Relaxed structures: P-4m2 CdZnTe2(100) [zincblende (110)] on F-43m CdSe(110)

1 cell of CdZnTe2(100) on 1 of CdSe(110), with [010] along [1-10]; the film is strained by −2.5% and −4.2% in the plane and +3.3% along its normal. The learned potential PET-MAD placed the film on the substrate, for up to three pairs of terminations. DFT then relaxed up to 6 Å on each side of the interface, with the rest of the substrate held and the rest of the film rigid, and the same atoms of each slab alone.

The interface (16 Cd, 11 Se, 10 Te and 5 Zn atoms), relaxed in r2SCAN+rVV10:
42
Lattice="4.3211 0 0 0 6.1109 0 0 0 60.48" pbc="T T F"
Se 2.166 1.693 7.929
Cd 0.005 0.479 8.661
Cd 2.165 3.071 10.153
Se 0.004 4.598 10.323
Se 2.165 1.574 12.39
Cd 0.005 0.041 12.48
Cd 2.161 3.055 14.585
Se 0 4.583 14.585
Cd 0 0 16.746
Se 2.161 1.528 16.746
Cd 2.161 3.055 18.906
Se 0 4.583 18.906
Cd 0 0 21.067
Se 2.161 1.528 21.067
Cd 2.161 3.055 23.227
Se 0 4.583 23.227
Cd 0.011 0.032 25.353
Se 2.171 1.548 25.402
Se 0.006 4.591 27.486
Cd 2.166 3.076 27.575
Cd 0.015 0.018 29.628
Se 2.175 1.535 29.735
Zn 2.175 2.86 31.801
Te 0.015 4.34 31.774
Te 2.182 1.53 34.088
Cd 0.022 5.902 34.078
Zn 2.184 2.864 36.374
Te 0.024 4.331 36.371
Te 2.188 1.53 38.661
Cd 0.028 5.91 38.659
Zn 2.191 2.867 40.949
Te 0.029 4.328 40.949
Te 2.188 1.53 43.239
Cd 0.028 5.91 43.237
Zn 2.191 2.867 45.527
Te 0.029 4.328 45.527
Te 2.188 1.53 47.816
Cd 0.028 5.91 47.815
Te 0.022 4.292 50.066
Zn 2.184 2.799 50.168
Cd 0.015 0.265 51.828
Te 2.177 1.757 52.567

The strained slab of P-4m2 CdZnTe2(100) [zincblende (110)] alone (5 Cd, 10 Te and 5 Zn atoms), relaxed in r2SCAN+rVV10:
20
Lattice="4.3211 0 0 0 6.1109 0 0 0 34.56" pbc="T T F"
Te 0.026 4.425 6.744
Zn 2.184 3.312 7.619
Cd 0.033 5.854 9.152
Te 2.192 1.499 9.449
Te 0.032 4.374 11.574
Zn 2.193 2.905 11.684
Te 2.196 1.53 13.91
Cd 0.035 5.91 13.908
Zn 2.198 2.867 16.198
Te 0.036 4.328 16.198
Te 2.196 1.53 18.488
Cd 0.035 5.91 18.486
Zn 2.198 2.867 20.776
Te 0.036 4.328 20.776
Te 2.196 1.53 23.066
Cd 0.035 5.91 23.064
Te 0.029 4.292 25.316
Zn 2.191 2.799 25.417
Cd 0.022 0.265 27.077
Te 2.184 1.757 27.816

The strained slab of P-4m2 CdZnTe2(100) [zincblende (110)] alone (5 Cd, 10 Te and 5 Zn atoms), relaxed in r2SCAN+rVV10:
20
Lattice="4.3211 0 0 0 6.1109 0 0 0 34.56" pbc="T T F"
Te 4.292 4.945 6.746
Cd 2.131 3.46 7.504
Zn 4.3 6.001 9.136
Te 2.139 1.377 9.27
Cd 2.146 2.977 11.546
Te 4.304 4.712 11.481
Te 2.146 1.367 13.791
Zn 4.307 6.016 13.791
Cd 2.144 2.949 16.079
Te 4.305 4.68 16.081
Te 2.146 1.367 18.369
Zn 4.307 6.016 18.369
Cd 2.144 2.949 20.657
Te 4.305 4.68 20.659
Te 2.146 1.367 22.947
Zn 4.307 6.016 22.947
Te 4.304 4.595 25.146
Cd 2.145 2.823 25.373
Zn 4.296 0.309 26.962
Te 2.138 1.438 27.814
